Relaxed structures from a DFT study of SiF3 adsorbed on Si-terminated C54-TiSi2(111)

They can include metastable forms and reference structures, such as a clean host or a free molecule. Learned potentials proposed many of the starting structures, and made any amorphous part.

A slab (F3Si49Ti24), relaxed in rev-vdW-DF2 with the first 30 atoms held:
76
Lattice="11.8869 0 0 -3.2621 11.4608 0 0 0 22.5" pbc="T T F"
Si 0.07 2.651 6
Si 6.014 2.651 6
Si 2.945 6.471 6
Si 8.889 6.471 6
Si -0.123 10.292 6
Si 5.82 10.292 6
Si 3.042 1.896 6.934
Si 8.986 1.896 6.934
Si -0.026 5.716 6.934
Si 5.917 5.716 6.934
Si 2.849 9.536 6.934
Si 8.792 9.536 6.934
Ti 5.072 0.384 7.256
Ti 11.016 0.384 7.256
Ti 2.004 4.204 7.256
Ti 7.947 4.204 7.256
Ti -1.065 8.024 7.256
Ti 4.879 8.024 7.256
Ti -0.968 3.448 8.19
Ti 4.975 3.448 8.19
Ti 1.907 7.269 8.19
Ti 7.85 7.269 8.19
Ti -1.162 11.089 8.19
Ti 4.782 11.089 8.19
Si 1.062 1.936 8.512
Si 7.005 1.936 8.512
Si 3.937 5.757 8.512
Si 9.88 5.757 8.512
Si 0.868 9.577 8.512
Si 6.812 9.577 8.512
Si 9.925 1.225 9.444
Si 3.998 1.215 9.453
Si 0.927 5.032 9.459
Si 6.868 5.032 9.458
Si 3.794 8.846 9.456
Si -2.139 8.852 9.459
Si 2.922 3.455 9.735
Si 8.861 3.462 9.735
Si -0.145 7.276 9.738
Si 5.788 7.27 9.732
Si 2.731 11.097 9.735
Si 8.655 11.096 9.73
Si -0.047 2.698 10.533
Si 5.89 2.704 10.538
Si 2.816 6.517 10.541
Si 8.772 6.511 10.54
Si -0.223 10.349 10.526
Si 5.696 10.348 10.53
Ti 2.003 1.183 11.118
Ti 7.93 1.183 11.133
Ti -1.079 4.998 11.133
Ti 4.865 5.006 11.127
Ti 1.799 8.826 11.139
Ti 7.732 8.809 11.099
Ti 4.923 0.457 11.893
Ti 1.859 4.271 11.896
Ti 7.797 4.274 11.9
Ti -1.203 8.09 11.9
Ti 4.728 8.092 11.899
Ti 10.887 0.433 11.957
Si 9.742 2.754 12.242
Si -2.346 10.375 12.234
Si 3.801 2.752 12.276
Si 0.741 6.566 12.265
Si 6.679 6.576 12.26
Si 3.615 10.398 12.262
Si 0.194 2.618 12.889
Si 6.138 2.614 12.897
Si 3.077 6.43 12.903
Si 9.006 6.458 12.902
Si 5.942 10.249 12.878
Si -0.017 10.263 12.888
Si 8.144 11.447 14.501
F 0.92 0.543 15.107
F 8.103 9.937 15.094
F 10.313 0.771 15.4

A slab (F3Si49Ti24), relaxed in rev-vdW-DF2 with the first 30 atoms held:
76
Lattice="11.8869 0 0 -3.2621 11.4608 0 0 0 22.5" pbc="T T F"
Si 0.07 2.651 6
Si 6.014 2.651 6
Si 2.945 6.471 6
Si 8.889 6.471 6
Si -0.123 10.292 6
Si 5.82 10.292 6
Si 3.042 1.896 6.934
Si 8.986 1.896 6.934
Si -0.026 5.716 6.934
Si 5.917 5.716 6.934
Si 2.849 9.536 6.934
Si 8.792 9.536 6.934
Ti 5.072 0.384 7.256
Ti 11.016 0.384 7.256
Ti 2.004 4.204 7.256
Ti 7.947 4.204 7.256
Ti -1.065 8.024 7.256
Ti 4.879 8.024 7.256
Ti -0.968 3.448 8.19
Ti 4.975 3.448 8.19
Ti 1.907 7.269 8.19
Ti 7.85 7.269 8.19
Ti -1.162 11.089 8.19
Ti 4.782 11.089 8.19
Si 1.062 1.936 8.512
Si 7.005 1.936 8.512
Si 3.937 5.757 8.512
Si 9.88 5.757 8.512
Si 0.868 9.577 8.512
Si 6.812 9.577 8.512
Si 3.789 8.868 9.446
Si 3.992 1.215 9.455
Si 9.941 1.209 9.46
Si 0.922 5.032 9.457
Si 6.873 5.031 9.469
Si -2.144 8.855 9.463
Si 2.913 3.454 9.729
Si 8.867 3.454 9.734
Si -0.142 7.281 9.735
Si 5.757 7.282 9.735
Si 2.722 11.104 9.736
Si 8.672 11.098 9.737
Si -0.052 2.704 10.539
Si 5.896 2.702 10.538
Si 2.828 6.532 10.529
Si 8.797 6.527 10.486
Si -0.239 10.347 10.54
Si 5.695 10.331 10.524
Ti 1.992 1.189 11.127
Ti 7.933 1.179 11.132
Ti -1.083 5.007 11.139
Ti 4.861 5.003 11.11
Ti 1.803 8.828 11.131
Ti 7.74 8.803 11.169
Ti 4.914 0.464 11.897
Ti 10.882 0.462 11.892
Ti 1.847 4.274 11.891
Ti 7.808 4.275 11.894
Ti -1.197 8.118 11.884
Ti 4.706 8.105 11.924
Si 9.744 2.746 12.253
Si 3.803 2.767 12.259
Si 0.722 6.578 12.269
Si -2.339 10.396 12.268
Si 3.592 10.407 12.276
Si 6.595 6.52 12.481
Si 8.991 6.475 12.821
Si 0.192 2.618 12.902
Si 6.131 2.641 12.899
Si 3.046 6.415 12.881
Si 0.002 10.269 12.901
Si 5.922 10.307 12.871
Si 6.037 6.899 14.76
F 5.054 8.114 15.15
F 5.366 5.592 15.399
F 7.362 7.184 15.617

A slab (F3Si49Ti24), relaxed in rev-vdW-DF2 with the first 30 atoms held:
76
Lattice="11.8869 0 0 -3.2621 11.4608 0 0 0 22.5" pbc="T T F"
Si 0.07 2.651 6
Si 6.014 2.651 6
Si 2.945 6.471 6
Si 8.889 6.471 6
Si -0.123 10.292 6
Si 5.82 10.292 6
Si 3.042 1.896 6.934
Si 8.986 1.896 6.934
Si -0.026 5.716 6.934
Si 5.917 5.716 6.934
Si 2.849 9.536 6.934
Si 8.792 9.536 6.934
Ti 5.072 0.384 7.256
Ti 11.016 0.384 7.256
Ti 2.004 4.204 7.256
Ti 7.947 4.204 7.256
Ti -1.065 8.024 7.256
Ti 4.879 8.024 7.256
Ti -0.968 3.448 8.19
Ti 4.975 3.448 8.19
Ti 1.907 7.269 8.19
Ti 7.85 7.269 8.19
Ti -1.162 11.089 8.19
Ti 4.782 11.089 8.19
Si 1.062 1.936 8.512
Si 7.005 1.936 8.512
Si 3.937 5.757 8.512
Si 9.88 5.757 8.512
Si 0.868 9.577 8.512
Si 6.812 9.577 8.512
Si 3.983 1.228 9.446
Si 9.937 1.215 9.462
Si 0.923 5.035 9.455
Si 6.872 5.029 9.46
Si -2.147 8.852 9.457
Si 3.805 8.851 9.469
Si 2.916 3.464 9.736
Si 8.866 3.458 9.737
Si -0.155 7.274 9.728
Si 5.798 7.274 9.734
Si 2.688 11.102 9.735
Si 8.676 11.101 9.735
Si -0.046 2.706 10.54
Si 5.889 2.69 10.524
Si 2.827 6.521 10.538
Si 8.766 6.524 10.539
Si 5.728 10.347 10.487
Si -0.24 10.353 10.529
Ti 1.996 1.188 11.131
Ti -1.077 5.009 11.126
Ti 4.864 5 11.132
Ti 1.792 8.823 11.11
Ti 7.736 8.827 11.139
Ti 7.934 1.162 11.169
Ti 4.9 0.465 11.924
Ti 10.883 0.477 11.884
Ti 1.845 4.284 11.896
Ti 7.814 4.282 11.892
Ti -1.222 8.094 11.89
Ti 4.739 8.095 11.894
Si 3.786 2.766 12.276
Si 9.741 2.755 12.268
Si 0.734 6.587 12.259
Si 6.675 6.566 12.253
Si -2.346 10.399 12.269
Si 3.527 10.34 12.478
Si 5.922 10.294 12.822
Si 0.196 2.628 12.901
Si 6.115 2.667 12.872
Si 9.01 6.438 12.902
Si 3.063 6.46 12.899
Si -0.022 10.234 12.882
Si 2.966 10.725 14.757
F 5.234 0.47 15.146
F 2.311 9.412 15.4
F 4.29 11.027 15.609

A slab (F3Si49Ti24), relaxed in rev-vdW-DF2 with the first 30 atoms held:
76
Lattice="11.8869 0 0 -3.2621 11.4608 0 0 0 22.5" pbc="T T F"
Si 0.07 2.651 6
Si 6.014 2.651 6
Si 2.945 6.471 6
Si 8.889 6.471 6
Si -0.123 10.292 6
Si 5.82 10.292 6
Si 3.042 1.896 6.934
Si 8.986 1.896 6.934
Si -0.026 5.716 6.934
Si 5.917 5.716 6.934
Si 2.849 9.536 6.934
Si 8.792 9.536 6.934
Ti 5.072 0.384 7.256
Ti 11.016 0.384 7.256
Ti 2.004 4.204 7.256
Ti 7.947 4.204 7.256
Ti -1.065 8.024 7.256
Ti 4.879 8.024 7.256
Ti -0.968 3.448 8.19
Ti 4.975 3.448 8.19
Ti 1.907 7.269 8.19
Ti 7.85 7.269 8.19
Ti -1.162 11.089 8.19
Ti 4.782 11.089 8.19
Si 1.062 1.936 8.512
Si 7.005 1.936 8.512
Si 3.937 5.757 8.512
Si 9.88 5.757 8.512
Si 0.868 9.577 8.512
Si 6.812 9.577 8.512
Si 3.983 1.228 9.446
Si 9.936 1.215 9.463
Si 0.923 5.035 9.455
Si 6.872 5.029 9.46
Si -2.147 8.852 9.457
Si 3.805 8.852 9.469
Si 2.916 3.464 9.736
Si 8.866 3.458 9.737
Si -0.155 7.274 9.728
Si 5.798 7.274 9.734
Si 2.688 11.102 9.736
Si 8.676 11.101 9.735
Si -0.046 2.706 10.54
Si 5.888 2.69 10.524
Si 2.827 6.522 10.538
Si 8.766 6.524 10.539
Si 5.729 10.347 10.486
Si -0.24 10.353 10.529
Ti 1.996 1.188 11.131
Ti -1.077 5.009 11.126
Ti 4.864 5 11.132
Ti 1.793 8.823 11.11
Ti 7.736 8.827 11.139
Ti 7.933 1.162 11.17
Ti 4.9 0.465 11.924
Ti 10.883 0.477 11.884
Ti 1.845 4.284 11.896
Ti 7.814 4.282 11.893
Ti -1.221 8.094 11.89
Ti 4.739 8.095 11.894
Si 3.785 2.766 12.276
Si 9.741 2.755 12.268
Si 0.734 6.587 12.259
Si 6.675 6.567 12.253
Si -2.346 10.399 12.269
Si 3.525 10.339 12.483
Si 5.921 10.295 12.82
Si 0.196 2.628 12.901
Si 6.115 2.668 12.871
Si 9.01 6.439 12.902
Si 3.063 6.46 12.899
Si -0.022 10.235 12.882
Si 2.968 10.72 14.762
F 5.256 0.482 15.149
F 2.288 9.418 15.402
F 4.294 10.996 15.62

A slab (F3Si49Ti24), relaxed in rev-vdW-DF2 with the first 30 atoms held:
76
Lattice="11.8869 0 0 -3.2621 11.4608 0 0 0 22.5" pbc="T T F"
Si 0.07 2.651 6
Si 6.014 2.651 6
Si 2.945 6.471 6
Si 8.889 6.471 6
Si -0.123 10.292 6
Si 5.82 10.292 6
Si 3.042 1.896 6.934
Si 8.986 1.896 6.934
Si -0.026 5.716 6.934
Si 5.917 5.716 6.934
Si 2.849 9.536 6.934
Si 8.792 9.536 6.934
Ti 5.072 0.384 7.256
Ti 11.016 0.384 7.256
Ti 2.004 4.204 7.256
Ti 7.947 4.204 7.256
Ti -1.065 8.024 7.256
Ti 4.879 8.024 7.256
Ti -0.968 3.448 8.19
Ti 4.975 3.448 8.19
Ti 1.907 7.269 8.19
Ti 7.85 7.269 8.19
Ti -1.162 11.089 8.19
Ti 4.782 11.089 8.19
Si 1.062 1.936 8.512
Si 7.005 1.936 8.512
Si 3.937 5.757 8.512
Si 9.88 5.757 8.512
Si 0.868 9.577 8.512
Si 6.812 9.577 8.512
Si 9.926 1.228 9.447
Si 3.993 1.215 9.462
Si 0.929 5.029 9.46
Si 6.867 5.035 9.455
Si -2.139 8.852 9.469
Si 3.797 8.852 9.457
Si 2.923 3.458 9.737
Si 8.859 3.464 9.736
Si -0.145 7.274 9.734
Si 5.788 7.274 9.729
Si 2.733 11.101 9.735
Si 8.631 11.102 9.735
Si -0.054 2.69 10.524
Si 5.898 2.707 10.54
Si 2.823 6.524 10.539
Si 8.771 6.521 10.538
Si -0.215 10.347 10.487
Si 5.703 10.353 10.528
Ti 7.94 1.187 11.131
Ti -1.079 4.999 11.132
Ti 4.867 5.009 11.126
Ti 1.792 8.827 11.139
Ti 7.736 8.822 11.109
Ti 1.991 1.163 11.168
Ti 4.939 0.477 11.884
Ti 10.844 0.464 11.926
Ti 1.87 4.282 11.892
Ti 7.789 4.284 11.896
Ti -1.204 8.095 11.894
Ti 4.722 8.094 11.891
Si 3.798 2.755 12.269
Si 9.729 2.766 12.275
Si 0.732 6.566 12.254
Si 6.678 6.587 12.259
Si 3.597 10.398 12.27
Si -2.415 10.341 12.475
Si -0.02 10.293 12.822
Si 6.139 2.628 12.901
Si 0.171 2.669 12.871
Si 3.067 6.438 12.902
Si 9.006 6.46 12.899
Si 5.921 10.234 12.88
Si -2.982 10.726 14.753
F 11.182 0.478 15.143
F 8.24 9.417 15.392
F -1.657 11.017 15.61
